Relaxed crystal structures

Cs2K2TiO4 (I-42m), relaxed in r2SCAN+rVV10:
{"group": "I-42m", "cell": {"a": 6.393, "c": 11.283}, "sites": [["Cs", "4e", 0, 0, 0.311], ["K", "4c", 0, 0.5, 0], ["Ti", "2a", 0, 0, 0], ["O", "8i", 0.1656, 0.1656, 0.0932]]}

K2TeO3 (P63), relaxed in r2SCAN+rVV10:
{"group": "P6_3", "cell": {"a": 6.305, "c": 6.77}, "sites": [["K", "2a", 0, 0, 0], ["K", "2b", "1/3", "2/3", 0.8719], ["Te", "2b", "1/3", "2/3", 0.3601], ["O", "6c", 0.0997, 0.3833, 0.2318]]}

K2TeO3 (R3), relaxed in r2SCAN+rVV10:
{"group": "R3", "cell": {"a": 6.37, "c": 10.332}, "sites": [["Te", "3a", 0, 0, 0.082], ["K", "3a", 0, 0, 0.449], ["K", "3a", 0, 0, 0.7741], ["O", "9b", 0.2612, 0.0068, -0.0048]]}

KNaTeO3 (R3), relaxed in r2SCAN+rVV10:
{"group": "R3", "cell": {"a": 6.092, "c": 9.614}, "sites": [["Te", "3a", 0, 0, 0.091], ["K", "3a", 0, 0, 0.4619], ["Na", "3a", 0, 0, 0.7865], ["O", "9b", 0.2995, 0.0884, -0.0046]]}

KSrSbO3 (R3m), relaxed in r2SCAN+rVV10:
{"group": "R3m", "cell": {"a": 6.409, "c": 9.971}, "sites": [["K", "3a", 0, 0, 0], ["Sr", "3a", 0, 0, 0.3385], ["Sb", "3a", 0, 0, 0.6473], ["O", "9b", 0.1847, 0.8153, 0.2092]]}

KNaTeO3 (R3c), relaxed in r2SCAN+rVV10:
{"group": "R3c", "cell": {"a": 6.078, "c": 18.953}, "sites": [["K", "6a", 0, 0, 0], ["Na", "6a", 0, 0, 0.1603], ["Te", "6a", 0, 0, 0.3147], ["O", "18b", 0.04, 0.4343, 0.4328]]}

KAgTeO3 (R3c), relaxed in r2SCAN+rVV10:
{"group": "R3c", "cell": {"a": 6.083, "c": 19.553}, "sites": [["K", "6a", 0, 0, 0], ["Ag", "6a", 0, 0, 0.1562], ["Te", "6a", 0, 0, 0.312], ["O", "18b", 0.0477, 0.4174, 0.4317]]}
